Relaxed point defects in AlIn3O6 (Ia-3)

Each is one defect in a periodic cell, named by the atoms that it adds and removes. Nearby atoms may have rearranged, and its site needn't be the most stable one. Unless it was free, the lattice is the bulk crystal's, which may come from another functional.

O in place of one Al atom (Al7In24O49, charge +1, atomic moments summing to 1.8 μB), loosely relaxed in r2SCAN+rVV10:
80
Lattice="0 0 -9.8192 0 9.8192 0 9.8192 0 0" pbc="T T T"
In 7.348 0.386 -9.809
In 4.925 2.517 -9.475
In 9.802 7.398 -9.461
O 3.604 1.028 -8.913
O 0.878 3.614 -8.815
O 8.142 8.617 -8.662
O 8.716 1.633 -8.576
O 6.664 3.715 -8.598
O 1.607 6.215 -8.63
O 6.083 6.583 -8.621
O 3.693 8.098 -8.612
O 3.871 4.025 -8.493
O 8.557 6.137 -8.171
O 6.219 1.211 -8.138
O 1.192 8.725 -8.118
Al 7.395 2.472 -7.358
In 5.306 4.934 -7.383
In 0.245 4.955 -7.407
Al 2.443 7.339 -7.394
Al 7.34 7.377 -7.386
In 4.601 9.778 -7.439
In 9.397 9.789 -7.405
O 2.036 2.451 -6.927
O 6.124 8.62 -6.57
O 1.334 1.32 -6.538
O 8.646 3.717 -6.453
O 3.68 6.026 -6.536
O 8.247 1.161 -6.058
O 6.104 3.275 -6.11
O 1.591 3.509 -6.117
O 6.54 6.126 -6.09
O 1.125 6.385 -6.075
O 8.644 8.168 -6.114
O 3.2 8.482 -6.092
O 4.07 1.201 -5.869
In 4.907 7.361 -5.269
In 9.668 2.385 -5.098
In 7.322 4.582 -4.874
In 2.479 5.306 -4.862
In 7.332 9.443 -4.892
In 2.624 0.241 -4.764
In 4.961 2.436 -4.52
In 9.789 7.345 -4.541
O 1.186 1.55 -3.76
O 3.23 3.678 -3.84
O 6.591 1.205 -3.695
O 8.146 6.127 -3.718
O 3.744 6.556 -3.696
O 6.064 8.182 -3.7
O 1.63 8.577 -3.716
O 8.582 3.294 -3.637
O 6.083 3.742 -3.252
O 1.192 6.097 -3.252
O 8.597 8.638 -3.26
O 3.698 1.21 -3.142
In 5.271 0.02 -2.405
Al 2.439 2.45 -2.444
Al 7.333 2.474 -2.417
In 4.523 4.9 -2.445
In 9.441 4.941 -2.423
Al 2.45 7.354 -2.44
Al 7.336 7.378 -2.44
In 0.329 9.794 -2.427
O 1.181 3.699 -1.767
O 6.093 6.095 -1.651
O 3.697 8.614 -1.68
O 8.591 1.182 -1.642
O 3.691 3.276 -1.283
O 1.597 1.21 -1.175
O 6.098 1.693 -1.191
O 8.131 3.725 -1.179
O 3.216 6.122 -1.208
O 8.627 6.581 -1.202
O 1.166 8.181 -1.193
O 6.542 8.628 -1.166
In 9.781 2.47 -0.408
In 4.881 7.344 -0.364
In 2.397 4.595 -0.034
In 7.348 5.292 -0.012
In 2.468 9.452 -0.041

O in place of one Al atom (Al7In24O49, charge -1), loosely relaxed in r2SCAN+rVV10:
80
Lattice="0 0 -9.8192 0 9.8192 0 9.8192 0 0" pbc="T T T"
In 7.344 0.391 -9.797
In 7.387 5.273 -9.809
In 4.909 2.525 -9.485
In 0.006 7.384 -9.438
O 0.667 3.86 -9.019
O 3.603 1.035 -8.886
O 8.165 8.637 -8.662
O 8.741 1.645 -8.575
O 6.684 3.723 -8.6
O 1.646 6.246 -8.592
O 6.104 6.579 -8.636
O 3.718 8.083 -8.619
O 3.885 4.056 -8.54
O 6.223 1.213 -8.142
O 8.567 6.171 -8.134
O 1.197 8.742 -8.145
In 4.609 9.76 -7.451
In 9.437 0.01 -7.393
Al 7.38 2.482 -7.373
In 5.3 4.943 -7.392
In 0.243 4.95 -7.367
Al 2.466 7.333 -7.382
Al 7.35 7.378 -7.383
O 2.124 2.461 -6.852
O 6.137 8.57 -6.612
O 8.594 3.718 -6.464
O 3.678 6.014 -6.51
O 1.387 1.277 -6.447
O 8.224 1.178 -6.059
O 6.046 3.273 -6.12
O 1.513 3.574 -6.113
O 6.545 6.122 -6.079
O 8.652 8.215 -6.102
O 3.127 8.477 -6.121
O 1.089 6.398 -6.045
O 4.443 0.83 -5.611
In 4.869 7.379 -5.291
In 9.703 2.393 -5.133
In 7.311 4.571 -4.891
In 2.461 5.282 -4.882
In 7.267 9.472 -4.929
In 2.614 0.254 -4.8
In 4.944 2.445 -4.512
In 9.779 7.362 -4.53
O 3.262 3.67 -3.875
O 6.619 1.214 -3.656
O 1.17 1.537 -3.734
O 8.582 3.285 -3.669
O 8.138 6.121 -3.711
O 3.731 6.557 -3.698
O 6.055 8.185 -3.717
O 1.64 8.582 -3.705
O 6.082 3.748 -3.256
O 8.586 8.636 -3.251
O 1.184 6.1 -3.244
O 3.66 1.223 -3.101
In 5.256 0.03 -2.427
Al 2.428 2.44 -2.447
Al 7.332 2.468 -2.426
In 4.51 4.897 -2.449
In 9.44 4.923 -2.43
Al 2.445 7.355 -2.448
Al 7.33 7.377 -2.445
In 0.332 9.786 -2.428
O 1.177 3.66 -1.859
O 6.09 6.094 -1.66
O 3.702 8.612 -1.682
O 8.585 1.164 -1.636
O 3.67 3.289 -1.296
O 6.088 1.688 -1.185
O 8.099 3.715 -1.222
O 3.206 6.13 -1.217
O 8.631 6.572 -1.187
O 1.171 8.169 -1.19
O 6.536 8.633 -1.176
O 1.586 1.195 -1.14
In 9.777 2.455 -0.437
In 4.888 7.336 -0.37
In 2.39 4.613 -0.033
In 2.48 9.447 -0.023

O in place of one Al atom (Al7In24O49, charge -3), loosely relaxed in r2SCAN+rVV10:
80
Lattice="0 0 -9.8192 0 9.8192 0 9.8192 0 0" pbc="T T T"
In 2.361 4.593 -9.816
In 7.41 5.29 -9.79
In 7.306 0.422 -9.734
In 2.416 9.498 -9.714
O 4.252 0.597 -9.559
In 4.945 2.544 -9.498
In 0.002 7.339 -9.426
O 0.472 4.046 -9.112
O 8.737 1.644 -8.553
O 6.646 3.755 -8.61
O 6.076 6.584 -8.637
O 3.643 8.058 -8.566
O 8.133 8.655 -8.641
O 3.821 3.942 -8.474
O 1.677 6.193 -8.544
O 1.115 8.627 -8.159
O 8.557 6.196 -8.088
O 6.219 1.281 -8.036
O 2.367 1.142 -7.68
In 4.497 0.023 -7.477
In 5.246 4.947 -7.384
Al 7.313 7.409 -7.364
Al 7.375 2.518 -7.336
In 0.281 4.988 -7.286
Al 2.426 7.341 -7.325
In 9.439 9.802 -7.335
O 6.075 8.612 -6.642
O 1.411 0.98 -6.517
O 8.521 3.743 -6.524
O 3.67 6.011 -6.489
O 6.003 3.316 -6.102
O 6.521 6.143 -6.076
O 1.12 6.64 -6.058
O 8.563 8.228 -6.068
O 3.177 8.486 -6.091
O 8.263 1.217 -6.01
O 1.337 3.881 -5.875
O 4.477 0.845 -5.582
In 4.86 7.402 -5.278
In 0.02 2.47 -5.225
In 7.329 4.582 -4.905
In 2.404 5.301 -4.868
In 7.2 9.526 -4.935
In 2.62 0.262 -4.815
In 4.944 2.466 -4.478
In 9.766 7.418 -4.518
O 3.288 3.685 -3.815
O 1.192 1.543 -3.74
O 8.614 3.274 -3.709
O 8.137 6.139 -3.708
O 3.708 6.548 -3.693
O 6.044 8.209 -3.701
O 1.643 8.607 -3.679
O 6.594 1.233 -3.618
O 6.107 3.791 -3.254
O 1.163 6.143 -3.208
O 8.58 8.665 -3.23
O 3.663 1.233 -3.073
Al 2.453 2.475 -2.45
Al 7.379 2.493 -2.446
In 4.515 4.932 -2.44
In 9.447 4.921 -2.448
Al 2.442 7.371 -2.426
Al 7.315 7.418 -2.442
In 0.353 9.81 -2.417
In 5.207 0.101 -2.268
O 1.193 3.663 -1.852
O 3.683 8.559 -1.719
O 8.621 1.174 -1.621
O 6.078 6.135 -1.632
O 3.682 3.311 -1.264
O 6.202 1.792 -1.182
O 8.117 3.749 -1.247
O 3.184 6.112 -1.187
O 8.619 6.588 -1.182
O 1.164 8.201 -1.154
O 6.542 8.665 -1.159
O 1.609 1.231 -1.087
In 9.777 2.462 -0.402
In 4.848 7.397 -0.339

O in place of one Al atom (Al7In24O49, charge -5), loosely relaxed in r2SCAN+rVV10:
80
Lattice="0 0 -9.8192 0 9.8192 0 9.8192 0 0" pbc="T T T"
In 4.906 2.559 -9.526
In 9.793 7.423 -9.504
O 3.762 0.914 -9.069
O 0.874 3.642 -8.796
O 1.551 6.226 -8.657
O 6.097 6.549 -8.701
O 3.612 7.99 -8.739
O 8.121 8.617 -8.725
O 8.681 1.619 -8.607
O 6.634 3.733 -8.644
O 3.87 4.078 -8.546
O 1.128 8.799 -8.29
O 8.573 6.14 -8.193
O 6.159 1.269 -8.143
Al 2.409 7.409 -7.456
Al 7.314 2.48 -7.368
In 5.251 4.964 -7.38
Al 7.29 7.354 -7.428
In 9.328 9.787 -7.357
In 4.51 0.184 -7.263
In 0.258 4.95 -7.315
O 6.037 8.553 -6.841
O 8.483 3.697 -6.582
O 3.654 6.099 -6.553
O 3.105 8.632 -6.307
O 3.539 1.755 -6.156
O 1.144 6.706 -6.187
O 7.958 1.222 -6.13
O 5.977 3.289 -6.134
O 6.515 6.113 -6.123
O 8.475 8.133 -6.147
O 0.663 0.471 -5.764
O 1.112 3.977 -5.689
In 4.817 7.558 -5.333
In 9.742 2.348 -5.221
In 7.161 9.466 -4.99
In 2.581 0.382 -4.884
In 7.32 4.549 -4.94
In 2.428 5.337 -4.943
O 4.905 9.759 -4.84
In 4.876 2.328 -4.609
In 0.043 7.547 -4.636
O 3.287 3.776 -3.826
O 8.241 6.095 -3.798
O 3.735 6.624 -3.768
O 8.599 3.253 -3.71
O 6.246 7.943 -3.734
O 1.75 8.666 -3.703
O 6.731 1.233 -3.624
O 1.226 1.757 -3.598
O 6.09 3.732 -3.318
O 1.2 6.199 -3.306
O 8.676 8.664 -3.275
O 3.696 1.338 -3.057
In 9.501 4.913 -2.575
In 5.265 9.799 -2.618
In 0.396 0.09 -2.508
Al 2.464 2.547 -2.455
Al 7.366 2.478 -2.455
In 4.539 4.934 -2.532
Al 7.427 7.345 -2.514
Al 2.468 7.402 -2.512
O 3.735 8.619 -1.754
O 1.203 3.786 -1.731
O 6.123 6.07 -1.667
O 8.63 1.19 -1.618
O 3.691 3.368 -1.282
O 3.221 6.15 -1.282
O 8.649 6.563 -1.25
O 1.168 8.201 -1.261
O 6.13 1.745 -1.205
O 8.176 3.746 -1.246
O 6.543 8.652 -1.24
O 1.608 1.261 -1.093
In 9.794 2.489 -0.377
In 4.902 7.377 -0.413
In 2.478 9.431 -0.077
In 7.289 0.41 -0.002
In 2.382 4.657 -0.035
In 7.382 5.265 -0.03

O in place of one Al atom (Al7In24O49, charge -2, atomic moments summing to 0.8 μB), loosely relaxed in r2SCAN+rVV10:
80
Lattice="0 0 -9.8192 0 9.8192 0 9.8192 0 0" pbc="T T T"
In 7.326 0.422 -9.763
In 2.39 4.605 -9.807
In 7.397 5.298 -9.79
In 4.958 2.561 -9.492
O 4.106 0.687 -9.388
In 9.815 7.373 -9.419
O 0.668 3.861 -8.972
O 8.73 1.635 -8.572
O 6.641 3.745 -8.614
O 1.639 6.234 -8.577
O 6.082 6.58 -8.622
O 3.66 8.048 -8.586
O 8.121 8.616 -8.648
O 3.816 3.925 -8.43
O 1.154 8.767 -8.192
O 6.25 1.258 -8.056
O 8.576 6.159 -8.1
O 2.085 1.367 -7.571
In 4.581 9.8 -7.484
Al 7.376 2.529 -7.354
In 5.251 4.937 -7.37
Al 7.321 7.377 -7.359
In 9.366 9.795 -7.361
In 0.3 4.974 -7.284
Al 2.444 7.342 -7.332
O 6.104 8.619 -6.595
O 1.363 1.06 -6.49
O 8.53 3.73 -6.521
O 3.672 6.024 -6.493
O 6.026 3.322 -6.101
O 6.526 6.144 -6.073
O 1.151 6.646 -6.081
O 8.589 8.195 -6.079
O 3.199 8.532 -6.122
O 8.282 1.194 -5.993
O 1.333 3.861 -5.852
O 4.279 1.043 -5.743
In 4.865 7.392 -5.279
In 9.79 2.492 -5.179
In 7.326 4.581 -4.902
In 2.416 5.286 -4.873
In 7.277 9.488 -4.901
In 2.639 0.26 -4.772
In 4.947 2.474 -4.488
In 9.786 7.392 -4.524
O 1.189 1.539 -3.759
O 3.289 3.688 -3.794
O 6.579 1.222 -3.658
O 8.589 3.281 -3.674
O 8.145 6.13 -3.706
O 3.715 6.551 -3.699
O 6.038 8.206 -3.689
O 1.645 8.595 -3.689
O 6.11 3.782 -3.238
O 1.168 6.127 -3.227
O 8.577 8.653 -3.247
O 3.688 1.228 -3.09
Al 2.464 2.48 -2.438
Al 7.368 2.491 -2.437
In 4.518 4.922 -2.444
In 9.446 4.925 -2.438
Al 2.438 7.35 -2.447
Al 7.325 7.397 -2.439
In 0.343 9.816 -2.437
In 5.248 0.069 -2.333
O 1.184 3.668 -1.827
O 3.69 8.573 -1.714
O 8.601 1.17 -1.633
O 6.093 6.119 -1.631
O 6.159 1.757 -1.197
O 3.685 3.308 -1.249
O 8.134 3.74 -1.202
O 3.203 6.12 -1.192
O 8.627 6.587 -1.18
O 1.145 8.168 -1.196
O 1.605 1.207 -1.131
O 6.543 8.655 -1.148
In 9.792 2.461 -0.407
In 4.868 7.373 -0.349
In 2.452 9.422 -0.029

O in place of one Al atom (Al7In24O49, charge -4, atomic moments summing to 0.9 μB), loosely relaxed in r2SCAN+rVV10:
80
Lattice="0 0 -9.8192 0 9.8192 0 9.8192 0 0" pbc="T T T"
In 4.892 2.538 -9.512
In 9.806 7.404 -9.498
O 3.616 1.012 -8.967
O 0.851 3.67 -8.827
O 1.594 6.235 -8.655
O 6.099 6.541 -8.698
O 3.676 8.073 -8.694
O 8.135 8.608 -8.718
O 8.686 1.619 -8.612
O 6.639 3.717 -8.634
O 3.869 4.066 -8.542
O 1.154 8.774 -8.276
O 6.143 1.232 -8.17
O 8.583 6.127 -8.19
In 4.527 0.047 -7.372
Al 7.315 2.472 -7.374
In 5.254 4.95 -7.382
Al 7.315 7.335 -7.423
Al 2.404 7.405 -7.439
In 9.352 9.787 -7.371
In 0.276 4.943 -7.315
O 6.058 8.515 -6.807
O 8.499 3.704 -6.562
O 3.652 6.09 -6.56
O 3.114 8.602 -6.254
O 1.132 6.674 -6.167
O 7.971 1.232 -6.147
O 3.61 1.675 -6.123
O 5.973 3.279 -6.127
O 6.512 6.102 -6.112
O 8.49 8.137 -6.146
O 0.699 0.511 -5.81
O 1.232 3.894 -5.789
In 4.819 7.507 -5.348
In 9.76 2.369 -5.23
O 4.909 0.163 -5.051
In 7.187 9.5 -5.015
In 2.551 0.347 -4.851
In 7.328 4.547 -4.938
In 2.418 5.321 -4.942
In 0.015 7.517 -4.623
In 4.928 2.374 -4.544
O 3.307 3.762 -3.833
O 8.185 6.125 -3.784
O 3.727 6.622 -3.762
O 8.613 3.267 -3.711
O 6.155 8.085 -3.748
O 1.717 8.644 -3.691
O 6.724 1.233 -3.613
O 1.228 1.739 -3.611
O 6.106 3.743 -3.287
O 1.185 6.177 -3.308
O 8.641 8.675 -3.291
O 3.689 1.309 -3.081
In 5.274 0.023 -2.557
In 0.372 0.079 -2.503
Al 2.452 2.533 -2.455
In 4.53 4.936 -2.518
In 9.473 4.933 -2.546
Al 2.454 7.395 -2.501
Al 7.386 7.378 -2.517
Al 7.375 2.482 -2.445
O 1.199 3.783 -1.751
O 6.108 6.098 -1.691
O 3.733 8.636 -1.739
O 8.62 1.197 -1.623
O 3.691 3.348 -1.289
O 3.219 6.159 -1.266
O 1.168 8.197 -1.251
O 6.109 1.721 -1.199
O 8.158 3.744 -1.241
O 8.633 6.573 -1.246
O 6.548 8.649 -1.234
O 1.596 1.254 -1.117
In 9.796 2.493 -0.386
In 4.898 7.371 -0.408
In 2.473 9.451 -0.078
In 7.315 0.401 -0.002
In 2.384 4.643 -0.037
In 7.377 5.264 -0.027

O in place of one In atom (Al8In23O49, charge +1, atomic moments summing to 1.7 μB), loosely relaxed in r2SCAN+rVV10:
80
Lattice="0 0 -9.8192 0 9.8192 0 9.8192 0 0" pbc="T T T"
In 2.485 9.455 -9.699
In 0.015 7.334 -9.502
In 4.844 2.382 -9.405
O 8.169 8.576 -8.661
O 3.206 1.266 -8.581
O 8.557 1.634 -8.604
O 1.143 3.259 -8.609
O 6.526 3.587 -8.603
O 1.61 6.08 -8.649
O 6.102 6.512 -8.624
O 3.628 7.986 -8.588
O 3.682 3.761 -8.196
O 8.612 6.034 -8.209
O 1.147 8.611 -8.164
O 6.131 0.97 -8.03
Al 2.411 2.48 -7.364
In 0.352 4.893 -7.361
In 5.241 4.901 -7.358
Al 2.399 7.308 -7.359
Al 7.438 7.281 -7.442
In 9.427 9.81 -7.359
O 5.287 0.05 -7.305
Al 7.428 2.512 -7.278
O 6.106 8.868 -6.656
O 1.151 1.186 -6.557
O 8.608 3.762 -6.51
O 3.681 6.042 -6.517
O 8.175 1.223 -6.054
O 3.628 1.82 -6.11
O 6.098 3.293 -6.089
O 1.615 3.716 -6.07
O 6.528 6.222 -6.117
O 1.137 6.532 -6.111
O 8.554 8.166 -6.116
O 3.185 8.529 -6.139
In 4.845 7.419 -5.311
In 0.015 2.466 -5.219
In 2.485 0.36 -5.012
In 7.341 4.601 -4.886
In 2.444 5.261 -4.88
In 7.422 9.51 -4.826
In 0.003 7.371 -4.555
In 4.922 2.456 -4.548
O 6.083 8.203 -3.778
O 1.698 8.612 -3.769
O 6.566 1.223 -3.671
O 1.212 1.619 -3.697
O 8.634 3.281 -3.693
O 3.268 3.696 -3.718
O 8.173 6.126 -3.732
O 3.741 6.571 -3.694
O 3.719 1.151 -3.312
O 1.203 6.101 -3.25
O 6.117 3.73 -3.246
O 8.649 8.636 -3.244
Al 2.474 2.436 -2.454
Al 7.372 7.338 -2.459
Al 7.374 2.463 -2.438
In 4.548 4.901 -2.447
In 9.473 4.9 -2.448
Al 2.476 7.366 -2.44
In 0.431 9.81 -2.449
In 5.253 9.812 -2.444
O 8.647 1.163 -1.655
O 1.205 3.703 -1.648
O 6.116 6.072 -1.649
O 3.721 8.65 -1.572
O 3.741 3.233 -1.202
O 8.175 3.674 -1.168
O 3.269 6.109 -1.174
O 8.633 6.521 -1.207
O 1.216 8.183 -1.202
O 6.567 8.578 -1.223
O 1.69 1.189 -1.135
O 6.085 1.597 -1.112
In 0.004 2.43 -0.346
In 4.924 7.346 -0.343
In 7.422 0.291 -0.07
In 2.445 4.537 -0.017
In 7.341 5.199 -0.014

O in place of one In atom (Al8In23O49, charge -1), loosely relaxed in r2SCAN+rVV10:
80
Lattice="0 0 -9.8192 0 9.8192 0 9.8192 0 0" pbc="T T T"
In 2.45 4.536 -9.813
In 2.528 9.451 -9.685
In 0.035 7.335 -9.484
In 4.814 2.34 -9.383
O 3.603 7.933 -8.688
O 8.181 8.582 -8.666
O 3.193 1.274 -8.632
O 8.577 1.638 -8.603
O 1.148 3.259 -8.597
O 6.525 3.58 -8.61
O 1.587 6.068 -8.647
O 6.111 6.504 -8.625
O 3.694 3.768 -8.186
O 8.602 6.047 -8.194
O 1.148 8.618 -8.152
O 6.188 0.98 -8.044
In 0.358 4.902 -7.356
In 5.247 4.901 -7.356
Al 7.412 7.31 -7.435
Al 2.472 7.379 -7.364
O 5.34 9.802 -7.369
In 9.443 9.813 -7.358
Al 2.471 2.425 -7.349
Al 7.415 2.497 -7.279
O 6.182 8.817 -6.674
O 1.149 1.186 -6.561
O 8.604 3.757 -6.516
O 3.693 6.035 -6.524
O 6.11 3.301 -6.087
O 1.592 3.733 -6.067
O 6.523 6.224 -6.102
O 1.149 6.545 -6.115
O 8.576 8.168 -6.111
O 3.2 8.535 -6.089
O 8.182 1.222 -6.049
O 3.611 1.862 -6.032
In 4.813 7.463 -5.328
In 0.035 2.469 -5.227
In 2.531 0.352 -5.029
In 7.339 4.6 -4.89
In 2.448 5.267 -4.898
In 7.407 9.504 -4.842
In 4.878 2.466 -4.556
In 0.024 7.386 -4.558
O 6.086 8.194 -3.773
O 6.556 1.221 -3.681
O 1.208 1.621 -3.705
O 8.627 3.279 -3.694
O 3.234 3.718 -3.686
O 8.173 6.126 -3.729
O 3.739 6.565 -3.705
O 1.667 8.625 -3.741
O 3.716 1.17 -3.256
O 1.193 6.098 -3.256
O 6.105 3.727 -3.249
O 8.634 8.637 -3.243
Al 7.361 7.345 -2.458
Al 2.466 2.427 -2.446
Al 7.361 2.459 -2.436
In 4.529 4.9 -2.446
In 9.472 4.902 -2.447
Al 2.466 7.375 -2.448
In 0.428 9.811 -2.447
In 5.246 9.811 -2.445
O 8.633 1.169 -1.653
O 1.194 3.705 -1.639
O 6.107 6.074 -1.646
O 3.715 8.632 -1.638
O 1.667 1.178 -1.155
O 3.739 3.238 -1.189
O 8.173 3.677 -1.166
O 3.235 6.083 -1.209
O 8.629 6.524 -1.199
O 1.208 8.179 -1.191
O 6.559 8.58 -1.214
O 6.083 1.608 -1.12
In 0.025 2.417 -0.338
In 4.879 7.337 -0.34
In 7.409 0.3 -0.055
In 7.34 5.203 -0.003

O in place of one In atom (Al8In23O49, charge -3), loosely relaxed in r2SCAN+rVV10:
80
Lattice="0 0 -9.8192 0 9.8192 0 9.8192 0 0" pbc="T T T"
In 2.48 4.54 -9.816
In 7.309 0.37 -9.741
In 2.518 9.461 -9.69
In 0.014 7.359 -9.489
In 4.854 2.316 -9.321
O 3.114 1.307 -8.668
O 1.564 6.064 -8.665
O 6.105 6.497 -8.658
O 3.545 7.92 -8.721
O 8.217 8.594 -8.686
O 8.704 1.648 -8.61
O 1.155 3.295 -8.62
O 6.551 3.728 -8.634
O 6.21 1.229 -8.164
O 3.694 3.776 -8.179
O 8.591 6.082 -8.195
O 1.135 8.613 -8.153
In 9.438 0 -7.365
Al 2.457 2.437 -7.365
Al 7.343 2.44 -7.37
In 0.315 4.889 -7.38
In 5.258 4.925 -7.361
Al 7.356 7.344 -7.431
Al 2.432 7.363 -7.383
O 5.879 8.473 -7.179
O 1.157 1.191 -6.578
O 3.677 6.044 -6.55
O 8.583 3.734 -6.548
O 8.218 1.222 -6.056
O 6.101 3.301 -6.107
O 1.574 3.742 -6.078
O 6.523 6.175 -6.074
O 1.093 6.506 -6.129
O 8.528 8.181 -6.117
O 3.032 8.456 -6.056
O 3.584 1.886 -6.043
O 5.698 9.442 -6.035
In 4.816 7.535 -5.368
In 0.019 2.458 -5.261
In 2.544 0.351 -5.063
In 7.348 4.583 -4.916
In 2.463 5.276 -4.926
In 7.403 9.51 -4.83
In 4.918 2.424 -4.601
In 0.018 7.395 -4.575
O 6.59 1.24 -3.673
O 1.219 1.632 -3.728
O 8.642 3.277 -3.703
O 3.258 3.718 -3.707
O 8.198 6.115 -3.738
O 3.742 6.577 -3.728
O 6.113 8.128 -3.678
O 1.657 8.64 -3.727
O 3.738 1.163 -3.283
O 6.115 3.736 -3.271
O 1.208 6.106 -3.27
O 8.647 8.632 -3.242
In 0.413 0.007 -2.454
Al 2.496 2.429 -2.468
In 4.545 4.907 -2.464
In 9.486 4.9 -2.47
Al 2.476 7.387 -2.461
Al 7.353 7.353 -2.454
Al 7.359 2.454 -2.425
In 5.286 9.812 -2.446
O 1.218 3.712 -1.661
O 8.625 1.163 -1.632
O 6.112 6.086 -1.649
O 3.723 8.646 -1.648
O 1.685 1.182 -1.197
O 6.076 1.653 -1.185
O 3.76 3.241 -1.184
O 8.2 3.691 -1.184
O 3.248 6.093 -1.223
O 8.644 6.529 -1.221
O 1.21 8.186 -1.194
O 6.573 8.606 -1.163
In 0.048 2.415 -0.36
In 4.895 7.373 -0.323
In 7.354 5.233 -0.021

O in place of one In atom (Al8In23O49, charge -5), loosely relaxed in r2SCAN+rVV10:
80
Lattice="0 0 -9.8192 0 9.8192 0 9.8192 0 0" pbc="T T T"
In 2.482 4.519 -9.763
In 7.356 5.298 -9.811
In 7.134 0.387 -9.654
In 2.673 9.447 -9.694
In 0.002 7.41 -9.452
In 4.746 2.126 -9.27
O 1.511 6.045 -8.652
O 3.497 7.766 -8.717
O 8.672 1.651 -8.581
O 1.095 3.324 -8.563
O 6.608 3.798 -8.579
O 6.099 6.614 -8.619
O 8.149 8.642 -8.626
O 2.894 1.332 -8.549
O 3.687 3.739 -8.126
O 8.577 6.14 -8.147
O 1.146 8.626 -8.122
O 6.189 1.329 -7.976
In 9.44 0.026 -7.355
In 5.272 4.927 -7.385
Al 2.425 7.351 -7.358
Al 2.404 2.45 -7.269
Al 7.347 2.509 -7.324
In 0.278 4.914 -7.349
Al 7.328 7.416 -7.34
O 1.126 1.18 -6.467
O 8.589 3.743 -6.479
O 3.689 6.02 -6.543
O 6.172 8.618 -6.546
O 6.554 6.112 -6.083
O 1.152 6.487 -6.105
O 8.685 8.189 -6.112
O 3.112 8.487 -6.057
O 8.185 1.235 -6.013
O 3.579 1.865 -5.968
O 6.083 3.326 -6.043
O 1.547 3.724 -6.03
In 4.853 7.489 -5.364
In 9.806 2.434 -5.18
In 2.533 0.332 -4.983
In 7.338 4.598 -4.865
In 2.499 5.221 -4.913
In 7.286 9.462 -4.946
In 0.043 7.398 -4.57
In 4.925 2.433 -4.525
O 3.776 6.472 -3.764
O 6.573 1.214 -3.67
O 1.224 1.621 -3.675
O 8.651 3.304 -3.655
O 8.215 6.128 -3.713
O 6.086 8.167 -3.714
O 1.651 8.604 -3.735
O 3.264 3.688 -3.648
O 1.223 6.073 -3.28
O 8.658 8.656 -3.314
O 3.744 1.159 -3.221
O 6.137 3.763 -3.237
Al 2.493 7.306 -2.473
Al 7.393 7.404 -2.487
Al 2.501 2.403 -2.406
Al 7.418 2.473 -2.379
In 4.563 4.883 -2.381
In 9.52 4.919 -2.408
In 0.412 9.787 -2.411
In 5.285 0.058 -2.268
O 3.727 8.453 -1.878
O 8.688 1.191 -1.642
O 1.234 3.681 -1.628
O 6.124 6.123 -1.622
O 6.796 8.613 -1.263
O 1.719 1.143 -1.17
O 3.217 6.016 -1.215
O 8.687 6.551 -1.206
O 1.229 8.166 -1.176
O 6.236 1.879 -1.149
O 3.75 3.184 -1.122
O 8.266 3.753 -1.133
In 0.059 2.381 -0.323
In 4.967 7.557 -0.329
O 4.839 0.019 -0.115

O in place of one In atom (Al8In23O49, charge +2, atomic moments summing to 2.6 μB), loosely relaxed in r2SCAN+rVV10:
80
Lattice="0 0 -9.8192 0 9.8192 0 9.8192 0 0" pbc="T T T"
In 2.491 9.414 -9.703
In 0.018 7.332 -9.517
In 4.85 2.424 -9.427
O 1.604 6.083 -8.654
O 8.146 8.559 -8.66
O 3.175 1.287 -8.574
O 8.524 1.625 -8.594
O 1.14 3.254 -8.587
O 6.525 3.571 -8.591
O 6.105 6.502 -8.631
O 3.641 8 -8.57
O 3.676 3.77 -8.201
O 8.616 6.015 -8.226
O 1.136 8.619 -8.178
O 6.06 0.901 -8.037
Al 7.473 7.234 -7.452
In 0.355 4.9 -7.355
In 5.234 4.902 -7.357
Al 2.393 7.292 -7.383
In 9.411 9.81 -7.359
O 5.267 0.011 -7.34
Al 2.391 2.513 -7.33
Al 7.466 2.562 -7.265
O 6.054 8.92 -6.67
O 1.134 1.185 -6.538
O 8.613 3.784 -6.492
O 3.678 6.035 -6.512
O 8.146 1.24 -6.056
O 3.636 1.812 -6.139
O 6.102 3.302 -6.085
O 1.604 3.719 -6.059
O 6.526 6.234 -6.125
O 1.141 6.549 -6.127
O 8.525 8.174 -6.123
O 3.18 8.521 -6.144
In 4.85 7.382 -5.289
In 0.015 2.47 -5.199
In 2.49 0.39 -5.011
In 7.334 4.608 -4.871
In 2.442 5.26 -4.877
In 7.458 9.536 -4.783
In 4.921 2.462 -4.552
In 0.003 7.372 -4.569
O 6.086 8.224 -3.811
O 1.724 8.616 -3.798
O 1.217 1.628 -3.666
O 8.64 3.285 -3.682
O 3.264 3.695 -3.719
O 8.174 6.135 -3.738
O 3.743 6.57 -3.688
O 6.575 1.237 -3.645
O 3.73 1.157 -3.321
O 1.205 6.101 -3.264
O 6.117 3.73 -3.237
O 8.669 8.638 -3.242
Al 7.382 7.327 -2.461
Al 2.48 7.356 -2.452
Al 2.48 2.446 -2.442
Al 7.382 2.472 -2.435
In 4.543 4.9 -2.447
In 9.482 4.899 -2.449
In 0.458 9.81 -2.446
In 5.249 9.809 -2.448
O 8.669 1.163 -1.653
O 6.116 6.072 -1.658
O 1.204 3.699 -1.631
O 3.73 8.646 -1.57
O 6.576 8.564 -1.25
O 3.742 3.234 -1.206
O 8.174 3.664 -1.159
O 3.265 6.108 -1.176
O 8.642 6.514 -1.215
O 1.218 8.172 -1.23
O 1.723 1.186 -1.095
O 6.083 1.574 -1.082
In 0.003 2.425 -0.325
In 4.921 7.339 -0.34
In 7.457 0.263 -0.112
In 2.442 4.543 -0.019
In 7.332 5.193 -0.027
